Relaxed structures from a DFT study of one W atom on free-standing monolayer 1H-WS2 with two S vacancies, one in each face and as close as they can be

They can include metastable forms and reference structures, such as a clean host or a free molecule. Learned potentials proposed many of the starting structures, and made any amorphous part.

A slab (S52W28), relaxed in r2SCAN+rVV10:
80
Lattice="14.2655 8.2362 0 -14.2655 8.2362 0 0 0 17" pbc="T T F"
S -11.006 8.169 6.847
S 11.003 8.169 6.847
S -4.76 2.763 6.942
S 4.757 2.763 6.942
S -6.311 5.503 6.95
S 6.309 5.503 6.95
S -7.867 8.236 6.93
S 7.864 8.236 6.93
S -1.56 2.7 6.993
S 1.558 2.7 6.993
S -9.496 5.491 6.961
S -3.144 5.477 6.985
S -0.001 5.465 7.018
S 3.142 5.477 6.985
S 9.493 5.491 6.961
S -4.705 8.251 6.968
S -1.564 8.251 7.004
S 1.562 8.251 7.004
S 4.702 8.251 6.968
S -6.32 10.995 6.952
S -3.128 11.038 6.991
S 3.125 11.038 6.991
S 6.318 10.995 6.952
S -0.001 11.059 7.017
S -1.525 13.898 7.05
S 1.522 13.898 7.05
W -3.18 3.632 8.538
W 3.178 3.632 8.537
W -6.347 3.669 8.508
W 6.345 3.669 8.508
W -7.895 6.413 8.509
W -4.733 6.411 8.53
W 4.73 6.411 8.53
W 7.892 6.413 8.509
W -11.038 6.454 8.537
W 11.036 6.454 8.537
W -12.497 9.065 8.492
W -9.455 9.146 8.479
W 9.453 9.146 8.479
W 12.495 9.065 8.492
W -6.308 9.16 8.512
W -3.148 9.186 8.548
W 3.145 9.186 8.548
W 6.306 9.16 8.512
W -4.754 11.915 8.531
W 4.752 11.915 8.531
W -0.001 3.632 8.585
W -1.578 6.401 8.566
W 1.575 6.401 8.566
W -0.001 9.194 8.567
W -1.575 11.993 8.568
W 1.573 11.993 8.568
W -0.001 14.882 8.686
W -0.001 0.627 10.127
S -1.587 2.658 10.142
S 1.584 2.658 10.142
S -9.467 5.503 10.093
S -6.326 5.494 10.079
S -3.174 5.469 10.108
S -0.001 5.481 10.135
S 3.171 5.469 10.108
S 6.324 5.494 10.079
S 9.464 5.503 10.093
S -10.987 8.246 10.098
S -7.886 8.244 10.067
S 7.883 8.244 10.067
S 10.985 8.245 10.098
S -4.736 8.251 10.091
S -1.582 8.256 10.12
S 1.579 8.256 10.12
S 4.734 8.251 10.091
S -9.477 10.969 10.066
S -6.338 10.989 10.079
S -3.161 11.032 10.109
S 3.159 11.032 10.109
S 6.336 10.989 10.079
S 9.474 10.968 10.066
S -0.001 11.053 10.122
S -1.59 13.863 10.153
S 1.588 13.863 10.153

A slab (S52W28), relaxed in r2SCAN+rVV10:
80
Lattice="14.2655 8.2362 0 -14.2655 8.2362 0 0 0 17" pbc="T T F"
S -4.742 2.737 6.808
S -1.54 2.703 6.804
S 1.538 2.705 6.801
S 4.74 2.738 6.807
S -9.515 5.492 6.812
S -6.338 5.489 6.81
S -3.162 5.476 6.81
S -0.002 5.486 6.812
S 3.159 5.477 6.809
S 6.336 5.489 6.81
S 9.513 5.493 6.812
S -11.153 8.216 6.801
S -7.942 8.235 6.809
S -4.756 8.236 6.812
S -1.586 8.239 6.811
S 1.584 8.24 6.811
S 4.753 8.236 6.812
S 7.94 8.235 6.809
S 11.152 8.217 6.804
S -6.344 10.979 6.81
S -3.164 10.996 6.81
S -0.001 10.998 6.808
S 3.161 10.997 6.81
S 6.342 10.979 6.811
S -1.574 13.787 6.803
S 1.571 13.788 6.803
W 1.527 0.881 8.382
W -3.154 3.64 8.369
W 3.152 3.641 8.367
W -6.335 3.656 8.371
W -0.001 3.65 8.379
W 6.332 3.656 8.37
W -11.105 6.411 8.378
W -7.929 6.405 8.373
W -4.749 6.4 8.372
W -1.585 6.404 8.373
W 1.582 6.404 8.373
W 4.747 6.4 8.372
W 7.926 6.406 8.373
W 11.102 6.411 8.379
W -9.536 9.146 8.367
W -6.35 9.148 8.372
W 6.347 9.148 8.372
W 9.534 9.146 8.368
W 12.738 9.116 8.386
W -3.17 9.16 8.373
W -0.001 9.159 8.371
W 3.167 9.16 8.372
W -4.756 11.899 8.373
W -1.579 11.922 8.369
W 1.576 11.922 8.368
W 4.753 11.899 8.373
W -0.002 14.711 8.385
S -4.745 2.738 9.928
S -1.555 2.685 9.949
S 1.553 2.686 9.948
S 4.742 2.738 9.927
S -9.51 5.49 9.937
S -6.337 5.488 9.933
S -3.164 5.475 9.934
S -0.001 5.492 9.938
S 3.161 5.475 9.933
S 6.335 5.488 9.933
S 9.507 5.49 9.938
S -11.162 8.239 9.947
S -7.943 8.237 9.933
S -4.757 8.236 9.931
S -1.586 8.241 9.934
S 1.583 8.241 9.934
S 4.754 8.236 9.931
S 7.94 8.237 9.934
S 11.159 8.239 9.949
S -6.346 10.979 9.933
S -3.162 10.996 9.934
S -0.001 10.995 9.928
S 3.159 10.996 9.934
S 6.343 10.979 9.933
S -1.551 13.783 9.949
S 1.548 13.785 9.948
W -14.261 8.237 10.199

A slab (S52W28, net moment 2 μB), relaxed in r2SCAN+rVV10:
80
Lattice="14.2655 8.2362 0 -14.2655 8.2362 0 0 0 17" pbc="T T F"
S -1.553 2.872 6.846
S 1.704 13.694 6.85
S -4.753 2.75 6.943
S -3.182 5.554 6.932
S 3.218 10.942 6.932
S 0.005 10.98 6.944
S 1.487 2.621 7.049
S 4.708 2.718 7.017
S 3.162 5.437 6.991
S -9.486 5.489 6.962
S -6.345 5.513 6.953
S 0.011 5.517 6.961
S 6.358 5.476 7.004
S 9.552 5.514 7.019
S 1.603 8.223 6.953
S 4.787 8.196 6.969
S 7.972 8.231 6.986
S 11.171 8.246 6.996
S -7.979 8.256 6.992
S -4.777 8.284 6.969
S -1.592 8.267 6.951
S -6.346 11.004 7.004
S -3.154 11.021 6.986
S 6.363 10.96 6.951
S -1.542 13.779 6.993
S -11.256 8.216 7.051
W -1.578 1.133 8.492
W -6.331 3.672 8.51
W -3.175 3.723 8.48
W -0.051 3.701 8.537
W -7.925 6.41 8.532
W -4.762 6.441 8.513
W -1.588 6.441 8.51
W 1.59 6.407 8.532
W 4.756 6.38 8.548
W 3.198 9.13 8.514
W 6.367 9.139 8.532
W -6.364 9.165 8.549
W -3.169 9.179 8.531
W 0.015 9.153 8.51
W 9.552 9.184 8.538
W -1.539 11.912 8.539
W 1.636 11.862 8.481
W 4.782 11.877 8.511
W 0.178 14.534 8.494
W 3.174 14.58 8.539
W 3.111 3.615 8.568
W 6.322 3.651 8.568
W 7.954 6.412 8.567
W -9.582 9.124 8.569
W -4.737 11.917 8.567
W -3.124 14.663 8.586
W 1.395 0.809 8.685
S 4.712 2.721 10.122
S -4.741 2.792 10.067
S -1.628 2.849 10.099
S -6.33 5.501 10.08
S -3.179 5.533 10.068
S -0.014 5.536 10.094
S 3.151 5.468 10.109
S 6.344 5.488 10.12
S 9.538 5.506 10.136
W 13.742 7.939 10.128
S -7.957 8.231 10.11
S 1.6 8.241 10.08
S 4.772 8.223 10.092
S -4.76 8.256 10.092
S -1.577 8.258 10.081
S 7.964 8.261 10.108
S 11.196 8.288 10.142
S -6.342 10.986 10.12
S -3.133 11 10.109
S 0.047 10.968 10.068
S 3.202 10.954 10.069
S 6.363 10.978 10.081
S 1.647 13.64 10.099
S 4.783 13.694 10.094
S -1.492 13.776 10.145
S 1.485 2.694 10.152
S -11.195 8.177 10.154

A slab (S52W28, net moment 2 μB), relaxed in r2SCAN+rVV10:
80
Lattice="14.2655 8.2362 0 -14.2655 8.2362 0 0 0 17" pbc="T T F"
S -11.004 8.144 6.846
S 11.005 8.148 6.849
S -7.866 8.213 6.932
S 7.865 8.213 6.932
S -9.509 10.976 6.943
S 9.505 10.977 6.944
S -1.562 2.679 6.993
S 1.555 2.675 6.995
S -0.002 5.442 7.019
S -6.311 5.48 6.951
S -3.145 5.455 6.986
S 3.141 5.452 6.986
S 6.309 5.48 6.951
S -4.705 8.229 6.969
S -1.565 8.228 7.004
S 1.562 8.227 7.004
S 4.703 8.228 6.969
S -6.32 10.973 6.953
S -3.128 11.016 6.992
S -0.001 11.035 7.017
S 3.126 11.014 6.991
S 6.318 10.971 6.953
S -4.771 13.706 6.962
S 4.771 13.703 6.961
S 1.524 13.874 7.049
S -1.524 13.875 7.051
W -3.182 3.611 8.539
W 3.176 3.607 8.538
W -11.037 6.43 8.537
W -7.895 6.39 8.51
W -4.733 6.389 8.532
W 4.73 6.387 8.532
W 7.893 6.391 8.511
W 11.038 6.432 8.538
W -12.497 9.037 8.492
W 12.496 9.047 8.493
W -9.455 9.123 8.479
W -6.308 9.138 8.513
W 6.306 9.137 8.513
W 9.453 9.124 8.48
W -3.148 9.164 8.549
W 3.145 9.162 8.548
W -7.921 11.882 8.51
W -4.754 11.893 8.532
W 4.752 11.891 8.532
W 7.918 11.882 8.51
W -0.005 3.609 8.586
W -1.579 6.378 8.567
W 1.575 6.377 8.567
W -0.001 9.171 8.568
W -1.575 11.971 8.569
W 1.573 11.969 8.568
W 0.001 14.858 8.686
W 0.002 0.601 10.127
S -1.59 2.638 10.145
S 1.58 2.632 10.143
S -3.175 5.447 10.109
S 3.17 5.444 10.108
S -9.467 5.479 10.094
S -6.327 5.472 10.081
S -0.002 5.458 10.136
S 6.324 5.471 10.081
S 9.466 5.481 10.094
S -10.987 8.221 10.099
S -7.886 8.221 10.068
S -4.737 8.229 10.092
S -1.582 8.234 10.12
S 1.579 8.233 10.12
S 4.734 8.227 10.092
S 7.884 8.221 10.068
S 10.987 8.224 10.099
S -9.478 10.945 10.067
S 9.474 10.946 10.068
S -6.338 10.966 10.08
S -3.161 11.01 10.11
S -0.001 11.03 10.122
S 3.158 11.009 10.109
S 6.335 10.965 10.08
S -1.589 13.841 10.154
S 1.588 13.839 10.152

A slab (S52W28, net moment 2 μB), relaxed in r2SCAN+rVV10:
80
Lattice="14.2655 8.2362 0 -14.2655 8.2362 0 0 0 17" pbc="T T F"
S -1.589 13.841 6.846
S 1.588 13.838 6.848
W 0.002 0.602 6.874
S -1.59 2.638 6.856
S 1.58 2.632 6.858
S -3.175 5.448 6.891
S 3.17 5.444 6.891
S -9.466 5.479 6.906
S -6.327 5.472 6.919
S -0.003 5.459 6.864
S 6.324 5.471 6.919
S 9.466 5.481 6.906
S -10.986 8.221 6.901
S -7.886 8.221 6.932
S -4.736 8.229 6.908
S -1.582 8.234 6.88
S 1.579 8.233 6.88
S 4.734 8.227 6.908
S 7.884 8.221 6.932
S 10.986 8.224 6.901
S -9.478 10.945 6.932
S 9.473 10.946 6.932
S -6.338 10.967 6.92
S -3.161 11.01 6.89
S -0.001 11.03 6.878
S 3.158 11.008 6.891
S 6.335 10.965 6.92
W 0.001 14.859 8.314
W -0.006 3.61 8.414
W -1.579 6.379 8.433
W 1.575 6.377 8.433
W -0.001 9.171 8.432
W -1.575 11.971 8.431
W 1.573 11.969 8.432
W -3.182 3.611 8.461
W 3.176 3.607 8.461
W -11.037 6.429 8.462
W -7.895 6.39 8.489
W -4.733 6.389 8.468
W 4.73 6.387 8.468
W 7.893 6.391 8.489
W 11.037 6.432 8.462
W -12.496 9.036 8.508
W 12.495 9.047 8.507
W -9.455 9.123 8.52
W -6.308 9.138 8.486
W 6.306 9.137 8.486
W 9.453 9.123 8.519
W -3.148 9.164 8.451
W 3.145 9.162 8.451
W -7.921 11.882 8.49
W -4.754 11.893 8.468
W 4.752 11.891 8.468
W 7.917 11.882 8.49
S -1.524 13.875 9.949
S -1.563 2.68 10.007
S 1.555 2.674 10.004
S -0.002 5.443 9.981
S -6.311 5.48 10.049
S -3.146 5.455 10.014
S 3.141 5.452 10.013
S 6.309 5.48 10.048
S -4.705 8.229 10.031
S -1.565 8.229 9.996
S 1.562 8.227 9.995
S 4.703 8.227 10.031
S -6.32 10.973 10.047
S -3.128 11.016 10.008
S -0.001 11.035 9.983
S 3.126 11.014 10.009
S 6.318 10.971 10.047
S -4.771 13.705 10.038
S 4.771 13.703 10.039
S 1.524 13.874 9.951
S -7.866 8.213 10.068
S 7.864 8.213 10.068
S -9.509 10.976 10.056
S 9.505 10.977 10.056
S -11.003 8.144 10.154
S 11.004 8.148 10.151
